Relaxed structures from a DFT study of a vacancy of C next to a vacancy of Si in SiC (P63mc); 4H polytype, on the hexagonal site of C and the quasi-cubic site of Si

They can include metastable forms, forms that only their symmetry keeps from distorting, and reference structures, such as a clean host or a free molecule. Many lattices were held, and may come from another functional. Learned potentials proposed many of the starting structures, and made any amorphous part.

A supercell with the defect (79 C and 79 Si atoms, charge -3, net moment 1 μB), relaxed in HSE06:
158
Lattice="-6.1558 10.6622 0 7.6948 -2.6655 -10.0772 -12.3116 -5.3311 0" pbc="T T T"
Si -4.443 2.672 -10.051
Si -1.714 2.678 -10.05
C -6.159 -5.328 -8.188
C -3.079 -5.335 -8.188
C -7.698 -2.662 -8.19
C -4.616 -2.665 -8.192
C -1.534 -2.668 -8.189
C 1.542 -2.664 -8.191
C 4.617 -2.666 -8.191
C -9.226 0 -8.185
C -6.149 0.003 -8.19
C -3.073 0.001 -8.185
C -0.003 0.009 -8.184
C 3.073 0.004 -8.191
C -10.769 2.663 -8.188
C -7.682 2.667 -8.193
C -4.604 2.667 -8.162
C -1.548 2.67 -8.161
C 1.528 2.672 -8.188
C -6.148 5.329 -8.188
C -0.002 5.331 -8.182
C -3.075 5.319 -8.023
Si -4.619 -6.225 -7.567
Si -6.157 -3.555 -7.562
Si -3.073 -3.556 -7.565
Si 0.017 -3.563 -7.567
Si -7.692 -0.885 -7.558
Si -4.612 -0.887 -7.558
Si -1.536 -0.891 -7.557
Si 1.537 -0.901 -7.566
Si 4.61 -0.904 -7.571
Si -9.228 1.779 -7.565
Si -6.141 1.787 -7.561
Si -0.013 1.786 -7.556
Si 3.068 1.777 -7.565
Si -7.677 4.449 -7.569
Si -4.574 4.469 -7.56
Si -1.58 4.471 -7.559
Si 1.525 4.454 -7.562
Si -3.078 7.055 -7.586
Si -0.014 7.101 -7.568
Si -3.077 1.786 -7.535
C -7.698 -6.218 -5.672
C -9.237 -3.555 -5.67
C -6.155 -3.554 -5.672
C -3.079 -3.556 -5.673
C -10.766 -0.889 -5.659
C -7.69 -0.892 -5.664
C -4.615 -0.887 -5.671
C -1.54 -0.89 -5.661
C 1.536 -0.885 -5.66
C -12.314 1.774 -5.661
C -9.232 1.774 -5.665
C -6.159 1.774 -5.665
C 0 1.773 -5.654
C -10.775 4.436 -5.672
C -7.698 4.439 -5.67
C -6.152 7.105 -5.664
C -3.079 7.133 -5.65
C -3.079 1.779 -5.646
C -4.645 4.429 -5.635
C -1.514 4.427 -5.633
Si -6.156 -5.333 -5.054
Si -9.235 5.33 -5.053
Si -3.079 5.332 -5.082
Si -10.772 -2.666 -5.036
Si -7.692 -2.671 -5.037
Si -4.614 -2.663 -5.031
Si -1.534 -2.672 -5.037
Si -9.226 -0.004 -5.035
Si -6.149 0.002 -5.034
Si -3.079 0.003 -5.028
Si -0.001 -0.003 -5.031
Si 3.079 0 -5.04
Si -10.775 2.66 -5.045
Si -7.692 2.666 -5.04
Si -4.624 2.671 -5.027
Si -1.535 2.669 -5.024
Si -6.159 5.328 -5.03
Si 0.001 5.325 -5.033
Si -4.61 7.997 -5.036
Si -1.546 7.998 -5.042
C -7.69 -2.679 -3.167
C -4.616 -2.65 -3.162
C -6.147 0.005 -3.165
C -3.084 0.005 -3.161
C -10.767 2.659 -3.155
C -7.696 2.664 -3.15
C -12.313 5.316 -3.174
C -9.231 5.32 -3.175
C -3.08 5.334 -3.157
C -7.699 7.986 -3.165
C -9.225 -5.332 -3.145
C -10.77 -2.669 -3.145
C -12.304 0.001 -3.139
C -9.224 -0.008 -3.144
C -0.003 -0.006 -3.139
C -13.843 2.666 -3.147
C -4.621 2.666 -3.137
C -1.54 2.66 -3.135
C -6.171 5.337 -3.135
C -4.621 8 -3.142
Si -10.77 6.236 -2.567
Si -10.768 -4.448 -2.515
Si -7.667 -4.44 -2.515
Si -12.311 -1.781 -2.515
Si -9.213 -1.79 -2.503
Si -6.156 -1.772 -2.469
Si -3.073 -1.772 -2.466
Si -13.853 0.888 -2.524
Si -10.763 0.883 -2.514
Si -7.678 0.881 -2.505
Si -4.615 0.881 -2.513
Si -1.551 0.877 -2.499
Si -15.385 3.552 -2.519
Si -12.302 3.554 -2.52
Si -9.234 3.558 -2.522
Si -6.159 3.558 -2.515
Si -3.081 3.558 -2.52
Si -7.721 6.228 -2.512
Si -4.622 6.221 -2.521
Si -6.172 8.874 -2.5
C -6.291 -1.692 -0.693
C -9.091 8.97 -0.692
C -10.744 -4.45 -0.619
C -12.316 -1.772 -0.619
C -9.252 -1.8 -0.612
C -13.852 0.896 -0.623
C -10.766 0.88 -0.619
C -7.701 0.926 -0.614
C -4.614 0.899 -0.623
C -1.524 0.917 -0.609
C -15.366 3.554 -0.622
C -12.283 3.555 -0.628
C -9.258 3.57 -0.63
C -6.168 3.567 -0.619
C -3.084 3.564 -0.621
C -13.747 6.214 -0.622
C -7.796 6.222 -0.618
C -4.641 6.222 -0.62
C -6.128 8.866 -0.609
Si -10.775 -2.67 -0.003
Si -7.626 -2.643 -0.016
Si -3.082 -0.051 -0.022
Si -12.31 -0.001 -0.006
Si -9.215 -0.014 -0.007
Si -6.145 -0.047 -0.02
Si -16.919 2.67 -0.001
Si -13.832 2.678 -0.004
Si -10.765 2.655 -0.002
Si -7.711 2.685 0
Si -4.626 2.66 -0.008
Si -1.541 2.669 -0.004
Si -15.33 5.336 -0.007
Si -6.216 5.342 -0.004
Si -3.094 5.334 -0.005
Si -7.759 8.024 -0.014
Si -6.155 10.65 -0.008
